Relaxed structures: P21/m Nb2Se3(10-1) on Pbca HfO2(010)

3 cells of Nb2Se3(10-1) on 4 of HfO2(010), with [101] along [100]; the film is strained by +1.1% and +0.7% in the plane and −0.4% along its normal. The learned potential PET-MAD placed the film on the substrate, for up to three pairs of terminations. DFT then relaxed up to 6 Å on each side of the interface, with the rest of the substrate held and the rest of the film rigid, and the same atoms of each slab alone.

The interface (64 Hf, 24 Nb, 128 O and 36 Se atoms), relaxed in r2SCAN+rVV10:
252
Lattice="10.074 0 0 0 10.4276 0 0 0 44.8" pbc="T T F"
O 2.057 3.417 7.047
O 7.094 3.417 7.047
O 2.057 8.63 7.047
O 7.094 8.63 7.047
O 4.573 4.408 7.05
O 9.61 4.408 7.05
O 4.573 9.621 7.05
O 9.61 9.621 7.05
Hf 3.691 2.945 8.056
Hf 8.728 2.945 8.056
Hf 1.172 4.876 8.055
Hf 6.209 4.876 8.055
Hf 3.691 8.159 8.056
Hf 8.728 8.159 8.056
Hf 1.172 10.09 8.055
Hf 6.209 10.09 8.055
O 2.486 1.197 8.863
O 7.523 1.197 8.863
O 5.004 1.41 8.864
O 10.041 1.41 8.864
O 2.486 6.411 8.863
O 7.523 6.411 8.863
O 5.004 6.624 8.864
O 10.041 6.624 8.864
O 0.038 3.901 9.476
O 2.557 3.92 9.476
O 5.075 3.901 9.476
O 7.594 3.92 9.476
O 0.038 9.114 9.476
O 2.557 9.134 9.476
O 5.075 9.114 9.476
O 7.594 9.134 9.476
Hf 3.79 0.231 10.311
Hf 8.827 0.231 10.311
Hf 1.271 2.375 10.311
Hf 6.308 2.375 10.311
Hf 3.79 5.445 10.311
Hf 8.827 5.445 10.311
Hf 1.271 7.589 10.311
Hf 6.308 7.589 10.311
O 0.634 0.657 11.254
O 5.671 0.657 11.254
O 3.152 1.951 11.255
O 8.189 1.951 11.255
O 0.634 5.871 11.254
O 5.671 5.871 11.254
O 3.152 7.165 11.255
O 8.189 7.165 11.255
O 0.655 3.249 12.069
O 5.692 3.249 12.069
O 3.173 4.573 12.069
O 8.21 4.573 12.069
O 0.655 8.463 12.069
O 5.692 8.463 12.069
O 3.173 9.787 12.069
O 8.21 9.787 12.069
Hf 3.807 2.79 13.011
Hf 8.844 2.79 13.011
Hf 1.288 5.031 13.011
Hf 6.325 5.031 13.011
Hf 3.807 8.004 13.011
Hf 8.844 8.004 13.011
Hf 1.288 10.245 13.011
Hf 6.325 10.245 13.011
O 5.025 1.242 13.924
O 10.062 1.242 13.924
O 2.506 1.365 13.924
O 7.543 1.365 13.924
O 5.025 6.456 13.924
O 10.062 6.456 13.924
O 2.506 6.578 13.924
O 7.543 6.578 13.924
O 2.531 3.849 14.393
O 7.568 3.849 14.393
O 0.012 3.972 14.393
O 5.049 3.972 14.393
O 2.531 9.063 14.393
O 7.568 9.063 14.393
O 0.012 9.185 14.393
O 5.049 9.185 14.393
Hf 3.749 0.183 15.307
Hf 8.786 0.183 15.307
Hf 1.23 2.424 15.307
Hf 6.267 2.424 15.307
Hf 3.749 5.397 15.307
Hf 8.786 5.397 15.307
Hf 1.23 7.638 15.307
Hf 6.267 7.638 15.307
O 1.856 0.645 16.241
O 6.893 0.645 16.241
O 4.375 1.962 16.241
O 9.412 1.962 16.241
O 1.856 5.859 16.241
O 6.893 5.859 16.241
O 4.375 7.176 16.241
O 9.412 7.176 16.241
O 1.856 3.252 17.06
O 6.893 3.252 17.06
O 4.375 4.569 17.06
O 9.412 4.569 17.06
O 1.856 8.466 17.06
O 6.893 8.466 17.06
O 4.375 9.783 17.06
O 9.412 9.783 17.06
Hf 3.749 2.79 17.994
Hf 8.786 2.79 17.994
Hf 1.23 5.031 17.994
Hf 6.267 5.031 17.994
Hf 3.749 8.004 17.994
Hf 8.786 8.004 17.994
Hf 1.23 10.245 17.994
Hf 6.267 10.245 17.994
O 2.531 1.242 18.908
O 7.568 1.242 18.908
O 0.012 1.365 18.908
O 5.049 1.365 18.908
O 2.531 6.456 18.908
O 7.568 6.456 18.908
O 0.012 6.578 18.908
O 5.049 6.578 18.908
O 5.025 3.849 19.377
O 10.062 3.849 19.377
O 2.506 3.972 19.377
O 7.543 3.972 19.377
O 5.025 9.063 19.377
O 10.062 9.063 19.377
O 2.506 9.185 19.377
O 7.543 9.185 19.377
Hf 3.807 0.183 20.291
Hf 8.844 0.183 20.291
Hf 1.288 2.424 20.291
Hf 6.325 2.424 20.291
Hf 3.807 5.397 20.291
Hf 8.844 5.397 20.291
Hf 1.288 7.638 20.291
Hf 6.325 7.638 20.291
O 5.715 0.628 21.192
O 3.19 1.975 21.199
O 8.22 1.967 21.224
O 5.716 5.838 21.189
O 3.179 7.183 21.213
O 8.227 7.183 21.23
O 0.637 0.659 21.278
O 0.641 5.875 21.272
O 5.687 3.263 22.024
O 3.145 4.569 22.032
O 5.688 8.474 22.022
O 3.13 9.775 22.039
O 0.655 3.265 22.053
O 8.221 4.555 22.055
O 0.646 8.472 22.078
O 8.228 9.768 22.055
Hf 6.326 5.001 22.934
Hf 6.338 10.214 22.934
Hf 3.775 2.829 22.962
Hf 8.87 2.82 22.976
Hf 1.273 5.003 23.034
Hf 3.762 8.038 22.982
Hf 8.86 8.041 23.004
Hf 1.255 10.206 23.055
O 5.096 1.29 23.735
O 5.087 6.491 23.727
O 2.554 1.321 23.777
O 7.623 1.321 23.808
O 2.541 6.525 23.821
O 7.597 6.547 23.788
O 0.037 1.333 23.967
O 0.009 6.531 23.989
O 5.016 9.271 24.307
O 2.504 3.788 24.382
O 7.537 3.796 24.439
O 5.036 4.025 24.361
O 10.042 4.002 24.441
O 2.467 8.976 24.413
O 7.539 9.05 24.454
O 10.025 9.22 24.529
Hf 6.173 7.57 25.147
Hf 3.715 0.29 25.171
Hf 6.187 2.305 25.158
Hf 3.791 5.512 25.235
Hf 8.665 5.476 25.246
Hf 8.74 0.362 25.286
Hf 1.235 2.342 25.378
Hf 1.264 7.393 25.401
O 4.367 7.273 25.936
O 4.425 1.912 26.03
O 2.005 0.685 26.079
O 2.083 5.799 26.121
O 7.029 0.86 26.183
O 6.97 6.09 26.155
O 9.653 1.768 26.482
O 9.723 6.506 26.56
Se 1.553 3.852 28.192
Se 4.725 5.61 28.181
Se 4.79 9.187 28.204
Se 1.621 7.605 28.323
Se 7.895 4.003 28.5
Se 1.541 0.394 28.572
Se 4.894 2.235 28.627
Se 7.806 7.472 28.731
Se 7.796 0.431 28.844
Nb 9.749 5.831 28.839
Nb 9.683 2.158 28.975
Nb 9.684 9.165 29.207
Nb 2.904 5.829 29.901
Nb 2.823 2.043 29.99
Nb 5.437 7.327 30.04
Nb 2.946 9.151 29.999
Nb 5.436 0.28 30.13
Nb 5.592 4.245 30.121
Nb 8.716 3.992 31.011
Nb 8.749 7.445 31.163
Nb 8.717 0.46 31.253
Se 0.544 5.693 31.293
Se 0.48 2.25 31.405
Se 3.541 3.98 31.589
Se 0.535 9.166 31.568
Se 3.531 0.444 31.814
Se 6.771 2.273 31.832
Se 3.536 7.407 31.762
Se 6.761 5.739 31.86
Se 6.725 9.153 31.905
Se 8.874 0.498 34.165
Se 8.874 3.974 34.165
Se 8.874 7.45 34.165
Se 1.97 2.238 34.314
Se 1.97 5.714 34.314
Se 1.97 9.19 34.314
Se 4.952 0.501 34.503
Se 4.952 3.977 34.503
Se 4.952 7.452 34.503
Nb 6.847 2.237 34.787
Nb 6.847 5.713 34.787
Nb 6.847 9.189 34.787
Nb 0.065 2.237 35.969
Nb 0.065 5.713 35.969
Nb 0.065 9.189 35.969
Nb 2.501 0.502 36.105
Nb 2.501 3.978 36.105
Nb 2.501 7.453 36.105
Nb 5.815 0.507 36.833
Nb 5.815 3.983 36.833
Nb 5.815 7.459 36.833
Se 7.653 2.241 37.294
Se 7.653 5.717 37.294
Se 7.653 9.193 37.294
Se 3.939 2.239 37.64
Se 3.939 5.714 37.64
Se 3.939 9.19 37.64
Se 0.607 0.502 37.798
Se 0.607 3.978 37.798
Se 0.607 7.454 37.798

The strained slab of P21/m Nb2Se3(10-1) alone (24 Nb and 36 Se atoms), relaxed in r2SCAN+rVV10:
60
Lattice="10.074 0 0 0 10.4276 0 0 0 23.04" pbc="T T F"
Se 4.768 5.712 6.738
Se 1.529 0.501 6.764
Se 4.853 2.315 6.872
Se 1.566 3.955 6.852
Se 1.567 7.475 6.854
Se 4.856 9.116 6.882
Se 7.898 0.501 7.248
Se 7.945 4.008 7.248
Se 7.945 7.42 7.25
Nb 9.759 2.242 7.689
Nb 9.829 5.714 7.692
Nb 9.759 9.187 7.689
Nb 2.862 2.057 8.417
Nb 2.863 9.377 8.418
Nb 5.464 0.508 8.534
Nb 2.938 5.711 8.495
Nb 5.599 4.228 8.651
Nb 5.599 7.195 8.65
Nb 8.742 0.501 9.747
Nb 8.786 3.975 9.745
Nb 8.786 7.453 9.746
Se 0.573 2.217 10.053
Se 0.605 5.714 10.067
Se 0.572 9.212 10.052
Se 3.577 3.917 10.157
Se 3.576 7.511 10.153
Se 3.608 0.503 10.258
Se 6.772 2.251 10.373
Se 6.773 9.177 10.372
Se 6.795 5.714 10.464
Se 8.9 0.498 12.704
Se 8.9 3.974 12.704
Se 8.9 7.45 12.704
Se 1.996 2.238 12.854
Se 1.996 5.714 12.854
Se 1.996 9.19 12.854
Se 4.978 0.501 13.043
Se 4.978 3.976 13.043
Se 4.978 7.452 13.043
Nb 6.873 2.237 13.327
Nb 6.873 5.713 13.327
Nb 6.873 9.189 13.327
Nb 0.091 2.237 14.508
Nb 0.091 5.713 14.508
Nb 0.091 9.189 14.508
Nb 2.527 0.501 14.645
Nb 2.527 3.977 14.645
Nb 2.527 7.453 14.645
Nb 5.841 0.507 15.372
Nb 5.841 3.983 15.372
Nb 5.841 7.459 15.372
Se 7.679 2.241 15.834
Se 7.679 5.717 15.834
Se 7.679 9.193 15.834
Se 3.966 2.238 16.179
Se 3.966 5.714 16.179
Se 3.966 9.19 16.179
Se 0.633 0.502 16.337
Se 0.633 3.978 16.337
Se 0.633 7.454 16.337
